Relaxed surfaces of CaLa2C (P-3m1)

Miller indices refer to the conventional cell with roughly a = 3.8 Å, c = 10.2 Å. A slab's termination, or an adsorbate's site, needn't be the most stable one. Unless it was free, the lattice is the bulk crystal's, which may come from another functional.

A (0001) slab with O added as an adsorbate (C3Ca3La6O), relaxed in RPBE with the first 9 atoms held:
13
Lattice="0 6.6345 0 -5.7457 3.3173 0 0 0 22.2196" pbc="T T F"
La -1.915 1.106 6.593
La -3.83 4.423 6.593
La 0 4.423 6.593
C 0 0 7.956
C -1.915 3.317 7.956
C -3.83 6.635 7.956
La -3.83 2.212 9.455
La 0 2.212 9.455
La -1.915 5.529 9.455
Ca -1.915 3.461 13.197
Ca -3.706 6.562 13.197
Ca -0.125 6.563 13.197
O -1.915 5.529 13.657

A (0001) slab with O added as an adsorbate (C3Ca3La6O), relaxed in RPBE with the first 9 atoms held:
13
Lattice="0 6.6345 0 -5.7457 3.3173 0 0 0 22.2196" pbc="T T F"
La -1.915 1.106 6.593
La -3.83 4.423 6.593
La 0 4.423 6.593
C 0 0 7.956
C -1.915 3.317 7.956
C -3.83 6.635 7.956
La -3.83 2.212 9.455
La 0 2.212 9.455
La -1.915 5.529 9.455
Ca -5.602 3.401 13.291
Ca -2.058 3.4 13.292
Ca -3.831 6.468 13.291
O -3.83 4.423 13.846

A (0001) slab with CLa2 beyond the crystal's formula (C2CaLa4), relaxed in r2SCAN:
7
Lattice="3.7969 0 0 -1.8984 3.2882 0 0 0 28.7098" pbc="T T F"
La 0 2.192 7.858
C 0 0 9.214
La 1.898 1.096 10.717
Ca 0 0 14.355
La 0 2.192 17.992
C 0 0 19.495
La 1.898 1.096 20.852

A (0001) slab with La4 beyond the crystal's formula (C2Ca2La8), relaxed in r2SCAN:
12
Lattice="3.7969 0 0 0 6.5764 0 0 0 28.7098" pbc="T T F"
La 0 1.738 7.929
La 1.898 5.418 7.963
C 0 6.411 9.406
La 0 4.362 10.848
La 1.898 0.883 10.883
Ca 1.898 3.305 14.341
Ca 0 6.56 14.369
La 0 2.405 17.827
La 1.898 5.502 17.862
C 1.898 3.453 19.304
La 0 4.447 20.746
La 1.898 1.55 20.781

A (0001) slab with Ca beyond the crystal's formula (CCa2La2), relaxed in r2SCAN:
5
Lattice="3.7969 0 0 -1.8984 3.2882 0 0 0 25.8285" pbc="T T F"
Ca 0 0 7.784
La 0 2.192 11.472
C 0 0 12.914
La 1.898 1.096 14.356
Ca 0 0 18.045
